Relaxed structures from a DFT study of SiH4 adsorbed on bare rutile TiO2(110)

They can include metastable forms and reference structures, such as a clean host or a free molecule. Learned potentials proposed many of the starting structures, and made any amorphous part.

A slab (H16O78SiTi36), relaxed in r2SCAN+rVV10 with the first 54 atoms held:
131
Lattice="10.9719 0 0 3.3121 10.4601 0 0 0 27" pbc="T T F"
H 0.693 0.504 5
H 3.074 2.247 5
H 5.455 3.991 5
H 7.835 5.734 5
H 10.216 7.477 5
H 12.597 9.221 5
H 6.201 1.511 5.433
O 2.484 1.582 5.391
O 4.865 3.325 5.391
H 8.581 3.255 5.433
H 10.962 4.998 5.433
O 7.245 5.068 5.391
H 2.371 6.741 5.433
O 9.626 6.812 5.391
H 4.751 8.485 5.433
O 12.007 8.555 5.391
H 7.132 10.228 5.433
O 3.415 10.299 5.391
O 6.676 0.872 6.001
O 9.057 2.615 6.001
O 11.438 4.358 6.001
O 2.846 6.102 6.001
O 5.227 7.845 6.001
O 7.608 9.588 6.001
Ti 0 0 7.27
Ti 5.486 0 7.27
O 9.032 0.152 7.27
O 4.321 1.591 7.27
Ti 2.381 1.743 7.27
Ti 7.867 1.743 7.27
O 11.413 1.895 7.27
O 6.701 3.335 7.27
Ti 4.761 3.487 7.27
Ti 10.247 3.487 7.27
O 2.821 3.639 7.27
O 9.082 5.078 7.27
Ti 1.656 5.23 7.27
Ti 7.142 5.23 7.27
O 5.202 5.382 7.27
O 11.463 6.821 7.27
Ti 4.037 6.973 7.27
Ti 9.523 6.973 7.27
O 7.583 7.125 7.27
O 2.871 8.565 7.27
Ti 6.417 8.717 7.27
Ti 11.903 8.717 7.27
O 9.963 8.869 7.27
O 5.252 10.308 7.27
O 6.676 0.872 8.538
O 9.057 2.615 8.538
O 11.438 4.358 8.538
O 2.846 6.102 8.538
O 5.227 7.845 8.538
O 7.608 9.588 8.538
O 2.397 1.729 9.311
O 4.779 3.474 9.306
O 7.162 5.219 9.307
O 9.542 6.962 9.306
O 11.925 8.707 9.306
O 3.336 10.451 9.311
Ti 1.228 0.837 10.486
Ti 3.604 2.574 10.47
Ti 5.987 4.32 10.463
Ti 8.371 6.066 10.467
Ti 10.755 7.812 10.463
Ti 13.139 9.556 10.47
O 8.643 0.694 10.554
O 4.74 1.029 10.562
O 11.024 2.437 10.562
O 7.118 2.773 10.559
O 2.432 4.18 10.554
O 9.5 4.518 10.559
O 4.813 5.922 10.55
O 11.883 6.262 10.559
O 7.195 7.666 10.55
O 3.291 8.002 10.562
O 9.576 9.41 10.55
O 5.671 9.746 10.568
Ti 6.707 0.84 10.687
Ti 9.086 2.584 10.685
Ti 11.468 4.329 10.685
Ti 2.877 6.07 10.686
Ti 5.258 7.813 10.684
Ti 7.639 9.556 10.684
O 2.406 1.739 11.849
O 4.779 3.482 11.843
O 7.156 5.223 11.845
O 9.538 6.967 11.845
O 11.915 8.708 11.843
O 3.321 10.444 11.849
O 6.695 0.856 12.531
O 9.061 2.609 12.527
O 11.452 4.36 12.526
O 2.866 6.086 12.531
O 5.25 7.819 12.527
O 7.636 9.566 12.527
Ti 4.778 3.476 13.637
Ti 7.157 5.219 13.639
Ti 9.541 6.965 13.639
Ti 11.921 8.706 13.637
Ti 2.395 1.736 13.657
Ti 3.327 10.453 13.657
O 11.45 1.856 13.89
O 5.244 10.331 13.918
O 9.071 0.097 13.959
O 4.316 1.624 13.953
Ti 7.883 1.733 14.015
O 6.691 3.366 13.966
Ti 10.259 3.483 14.003
O 2.873 3.593 13.959
O 9.069 5.108 13.965
Ti 1.673 5.22 14.015
O 5.251 5.332 13.97
O 11.447 6.849 13.966
Ti 4.052 6.963 14.014
O 7.63 7.073 13.971
O 2.853 8.588 13.953
Ti 6.44 8.698 14.002
O 10.007 8.815 13.97
Ti 8.815 10.45 14.014
O 6.691 0.862 15.08
O 9.088 2.593 15.076
O 11.46 4.33 15.075
O 2.862 6.092 15.08
O 5.238 7.85 15.075
O 7.611 9.588 15.075
H 0.19 0.183 16.035
H 2.157 1.622 16.039
Si 1.341 0.672 16.855
H 5.487 9.988 17.263
H 0.792 1.417 18.006

A slab (H16O78SiTi36), relaxed in r2SCAN+rVV10 with the first 54 atoms held:
131
Lattice="10.9719 0 0 3.3121 10.4601 0 0 0 27" pbc="T T F"
H 0.693 0.504 5
H 3.074 2.247 5
H 5.455 3.991 5
H 7.835 5.734 5
H 10.216 7.477 5
H 12.597 9.221 5
H 6.201 1.511 5.433
O 2.484 1.582 5.391
O 4.865 3.325 5.391
H 8.581 3.255 5.433
H 10.962 4.998 5.433
O 7.245 5.068 5.391
H 2.371 6.741 5.433
O 9.626 6.812 5.391
H 4.751 8.485 5.433
O 12.007 8.555 5.391
H 7.132 10.228 5.433
O 3.415 10.299 5.391
O 6.676 0.872 6.001
O 9.057 2.615 6.001
O 11.438 4.358 6.001
O 2.846 6.102 6.001
O 5.227 7.845 6.001
O 7.608 9.588 6.001
Ti 0 0 7.27
Ti 5.486 0 7.27
O 9.032 0.152 7.27
O 4.321 1.591 7.27
Ti 2.381 1.743 7.27
Ti 7.867 1.743 7.27
O 11.413 1.895 7.27
O 6.701 3.335 7.27
Ti 4.761 3.487 7.27
Ti 10.247 3.487 7.27
O 2.821 3.639 7.27
O 9.082 5.078 7.27
Ti 1.656 5.23 7.27
Ti 7.142 5.23 7.27
O 5.202 5.382 7.27
O 11.463 6.821 7.27
Ti 4.037 6.973 7.27
Ti 9.523 6.973 7.27
O 7.583 7.125 7.27
O 2.871 8.565 7.27
Ti 6.417 8.717 7.27
Ti 11.903 8.717 7.27
O 9.963 8.869 7.27
O 5.252 10.308 7.27
O 6.676 0.872 8.538
O 9.057 2.615 8.538
O 11.438 4.358 8.538
O 2.846 6.102 8.538
O 5.227 7.845 8.538
O 7.608 9.588 8.538
O 2.396 1.728 9.308
O 4.783 3.476 9.305
O 7.162 5.218 9.308
O 9.541 6.961 9.306
O 11.928 8.708 9.308
O 3.331 10.448 9.312
Ti 1.218 0.836 10.481
Ti 3.603 2.581 10.458
Ti 5.988 4.325 10.468
Ti 8.367 6.073 10.469
Ti 10.753 7.815 10.459
Ti 13.135 9.561 10.483
O 8.643 0.694 10.557
O 4.739 1.03 10.561
O 11.023 2.437 10.557
O 7.119 2.774 10.562
O 2.432 4.179 10.55
O 9.501 4.518 10.562
O 4.814 5.923 10.553
O 11.882 6.261 10.561
O 7.195 7.666 10.552
O 3.29 8.003 10.568
O 9.575 9.41 10.55
O 5.671 9.747 10.568
Ti 6.705 0.842 10.686
Ti 9.084 2.589 10.687
Ti 11.465 4.332 10.685
Ti 2.876 6.071 10.687
Ti 5.255 7.817 10.688
Ti 7.636 9.561 10.687
O 2.4 1.742 11.838
O 4.775 3.481 11.844
O 7.157 5.223 11.847
O 9.537 6.966 11.843
O 11.91 8.707 11.84
O 3.326 10.454 11.86
O 6.691 0.858 12.53
O 9.072 2.606 12.53
O 11.456 4.346 12.53
O 2.867 6.079 12.53
O 5.252 7.822 12.531
O 7.633 9.569 12.529
Ti 2.4 1.734 13.63
Ti 4.776 3.477 13.638
Ti 7.158 5.218 13.641
Ti 9.538 6.963 13.638
Ti 11.916 8.706 13.633
Ti 3.327 10.447 13.68
O 9.065 0.094 13.943
O 11.468 1.85 13.947
O 2.85 8.58 13.934
O 5.253 10.339 13.933
O 4.31 1.621 13.96
Ti 7.876 1.731 14.014
O 6.689 3.363 13.964
Ti 10.258 3.475 14.01
O 2.87 3.588 13.966
O 9.067 5.105 13.965
Ti 1.667 5.215 14.016
O 5.249 5.329 13.971
O 11.445 6.846 13.96
Ti 4.048 6.957 14.013
O 7.626 7.071 13.97
Ti 6.431 8.7 14.014
O 10.005 8.813 13.966
Ti 8.809 10.446 14.015
O 6.692 0.857 15.079
O 9.082 2.589 15.078
O 11.452 4.342 15.079
O 2.859 6.092 15.079
O 5.229 7.849 15.079
O 7.619 9.579 15.079
H 14.185 10.328 15.908
H 2.05 0.141 16.948
H 11.411 1.973 16.964
Si 0.621 0.51 17.056
H 3.32 10.418 18.283

A slab (H16O78SiTi36), relaxed in r2SCAN+rVV10 with the first 54 atoms held:
131
Lattice="10.9719 0 0 3.3121 10.4601 0 0 0 27" pbc="T T F"
H 0.693 0.504 5
H 3.074 2.247 5
H 5.455 3.991 5
H 7.835 5.734 5
H 10.216 7.477 5
H 12.597 9.221 5
H 6.201 1.511 5.433
O 2.484 1.582 5.391
O 4.865 3.325 5.391
H 8.581 3.255 5.433
H 10.962 4.998 5.433
O 7.245 5.068 5.391
H 2.371 6.741 5.433
O 9.626 6.812 5.391
H 4.751 8.485 5.433
O 12.007 8.555 5.391
H 7.132 10.228 5.433
O 3.415 10.299 5.391
O 6.676 0.872 6.001
O 9.057 2.615 6.001
O 11.438 4.358 6.001
O 2.846 6.102 6.001
O 5.227 7.845 6.001
O 7.608 9.588 6.001
Ti 0 0 7.27
Ti 5.486 0 7.27
O 9.032 0.152 7.27
O 4.321 1.591 7.27
Ti 2.381 1.743 7.27
Ti 7.867 1.743 7.27
O 11.413 1.895 7.27
O 6.701 3.335 7.27
Ti 4.761 3.487 7.27
Ti 10.247 3.487 7.27
O 2.821 3.639 7.27
O 9.082 5.078 7.27
Ti 1.656 5.23 7.27
Ti 7.142 5.23 7.27
O 5.202 5.382 7.27
O 11.463 6.821 7.27
Ti 4.037 6.973 7.27
Ti 9.523 6.973 7.27
O 7.583 7.125 7.27
O 2.871 8.565 7.27
Ti 6.417 8.717 7.27
Ti 11.903 8.717 7.27
O 9.963 8.869 7.27
O 5.252 10.308 7.27
O 6.676 0.872 8.538
O 9.057 2.615 8.538
O 11.438 4.358 8.538
O 2.846 6.102 8.538
O 5.227 7.845 8.538
O 7.608 9.588 8.538
O 2.398 1.731 9.311
O 4.779 3.48 9.312
O 7.155 5.225 9.312
O 9.537 6.969 9.31
O 11.923 8.711 9.313
O 3.33 10.446 9.315
Ti 1.204 0.864 10.474
O 11.014 2.442 10.548
Ti 3.588 2.604 10.467
Ti 9.059 2.609 10.549
Ti 5.963 4.358 10.473
O 9.503 4.515 10.543
Ti 8.347 6.098 10.468
Ti 10.73 7.843 10.466
Ti 13.115 9.582 10.48
O 8.644 0.71 10.562
Ti 6.68 0.86 10.589
O 4.749 1.03 10.561
O 7.127 2.774 10.553
O 2.419 4.185 10.555
Ti 11.456 4.354 10.55
O 4.799 5.929 10.563
Ti 2.862 6.1 10.605
O 11.876 6.248 10.556
O 7.186 7.676 10.57
O 3.288 7.994 10.566
O 9.574 9.424 10.56
O 5.674 9.742 10.573
Ti 5.24 7.842 10.654
Ti 7.616 9.579 10.657
O 2.404 1.734 11.852
O 4.779 3.48 11.861
O 7.16 5.224 11.861
O 9.539 6.963 11.857
O 11.918 8.698 11.858
O 3.33 10.448 11.868
O 6.691 0.882 12.545
O 9.061 2.653 12.554
O 11.429 4.338 12.551
O 2.839 6.094 12.553
O 5.23 7.838 12.564
O 7.624 9.591 12.563
Ti 2.391 1.748 13.638
Ti 4.773 3.484 13.647
Ti 7.155 5.227 13.648
Ti 9.536 6.972 13.642
Ti 11.917 8.71 13.644
Ti 0.005 0.006 13.663
Ti 10.255 3.495 13.694
O 9.045 0.119 13.93
Ti 7.752 1.67 13.894
O 11.441 1.898 13.903
Ti 1.79 5.31 13.935
O 4.304 1.632 13.989
O 6.701 3.363 13.986
O 2.855 3.613 13.962
O 9.082 5.088 13.994
O 5.248 5.342 13.986
O 11.446 6.839 14
Ti 4.101 7.013 14.008
O 7.63 7.078 13.989
O 2.852 8.609 13.995
Ti 6.43 8.722 14.007
O 10.001 8.822 13.978
O 5.228 10.362 13.999
Ti 8.764 10.426 14.01
O 6.695 0.866 15.077
O 11.455 4.318 15.129
O 2.864 6.107 15.092
O 5.248 7.852 15.106
O 7.613 9.581 15.106
O 9.128 2.533 15.161
H 11.098 4.762 15.902
H 10.602 0.643 16.148
Si 9.694 1.783 16.509
H 8.572 1.232 17.297
H 10.488 2.736 17.321

A slab (H16O78SiTi36, net moment 1 μB), relaxed in r2SCAN+rVV10 with the first 54 atoms held:
131
Lattice="10.9719 0 0 3.3121 10.4601 0 0 0 27" pbc="T T F"
H 0.693 0.504 5
H 3.074 2.247 5
H 5.455 3.991 5
H 7.835 5.734 5
H 10.216 7.477 5
H 12.597 9.221 5
H 6.201 1.511 5.433
O 2.484 1.582 5.391
O 4.865 3.325 5.391
H 8.581 3.255 5.433
H 10.962 4.998 5.433
O 7.245 5.068 5.391
H 2.371 6.741 5.433
O 9.626 6.812 5.391
H 4.751 8.485 5.433
O 12.007 8.555 5.391
H 7.132 10.228 5.433
O 3.415 10.299 5.391
O 6.676 0.872 6.001
O 9.057 2.615 6.001
O 11.438 4.358 6.001
O 2.846 6.102 6.001
O 5.227 7.845 6.001
O 7.608 9.588 6.001
Ti 0 0 7.27
Ti 5.486 0 7.27
O 9.032 0.152 7.27
O 4.321 1.591 7.27
Ti 2.381 1.743 7.27
Ti 7.867 1.743 7.27
O 11.413 1.895 7.27
O 6.701 3.335 7.27
Ti 4.761 3.487 7.27
Ti 10.247 3.487 7.27
O 2.821 3.639 7.27
O 9.082 5.078 7.27
Ti 1.656 5.23 7.27
Ti 7.142 5.23 7.27
O 5.202 5.382 7.27
O 11.463 6.821 7.27
Ti 4.037 6.973 7.27
Ti 9.523 6.973 7.27
O 7.583 7.125 7.27
O 2.871 8.565 7.27
Ti 6.417 8.717 7.27
Ti 11.903 8.717 7.27
O 9.963 8.869 7.27
O 5.252 10.308 7.27
O 6.676 0.872 8.538
O 9.057 2.615 8.538
O 11.438 4.358 8.538
O 2.846 6.102 8.538
O 5.227 7.845 8.538
O 7.608 9.588 8.538
O 2.397 1.732 9.31
O 4.779 3.482 9.31
O 7.153 5.227 9.31
O 9.536 6.971 9.309
O 11.922 8.713 9.312
O 3.33 10.449 9.313
Ti 1.204 0.865 10.476
O 11.014 2.443 10.544
Ti 3.59 2.603 10.467
Ti 9.058 2.608 10.55
Ti 5.963 4.359 10.474
O 9.502 4.518 10.537
Ti 8.348 6.097 10.468
Ti 10.729 7.844 10.467
Ti 13.117 9.58 10.48
O 8.644 0.71 10.563
Ti 6.681 0.86 10.593
O 4.747 1.032 10.556
O 7.126 2.777 10.554
O 2.419 4.185 10.556
Ti 11.457 4.356 10.551
O 4.8 5.929 10.561
Ti 2.862 6.099 10.611
O 11.875 6.25 10.557
O 7.186 7.677 10.571
O 3.286 7.996 10.56
O 9.574 9.424 10.557
O 5.673 9.744 10.573
Ti 5.241 7.843 10.659
Ti 7.615 9.579 10.661
O 2.403 1.736 11.848
O 4.777 3.481 11.855
O 7.16 5.224 11.856
O 9.538 6.964 11.852
O 11.918 8.699 11.853
O 3.33 10.448 11.863
O 6.689 0.884 12.541
O 9.062 2.655 12.549
O 11.425 4.339 12.545
O 2.838 6.097 12.55
O 5.228 7.84 12.56
O 7.624 9.594 12.559
Ti 2.39 1.751 13.637
Ti 4.773 3.486 13.646
Ti 7.154 5.228 13.647
Ti 9.536 6.973 13.64
Ti 11.916 8.712 13.643
Ti 0.005 0.006 13.662
Ti 10.255 3.495 13.694
O 9.042 0.124 13.927
Ti 7.754 1.673 13.896
O 11.439 1.902 13.903
Ti 1.787 5.311 13.938
O 4.303 1.631 13.988
O 6.702 3.362 13.983
O 2.851 3.618 13.957
O 9.083 5.088 13.995
O 5.246 5.347 13.985
O 11.447 6.838 13.999
Ti 4.1 7.013 14.009
O 7.628 7.082 13.985
O 2.854 8.609 13.995
Ti 6.43 8.723 14.01
O 9.998 8.825 13.976
O 5.229 10.362 13.996
Ti 8.764 10.428 14.01
O 6.694 0.868 15.076
O 11.455 4.319 15.13
O 2.863 6.108 15.091
O 5.248 7.854 15.106
O 7.613 9.583 15.106
O 9.126 2.534 15.161
H 11.084 4.774 15.89
H 10.597 0.64 16.147
Si 9.692 1.783 16.509
H 8.57 1.234 17.298
H 10.489 2.734 17.319
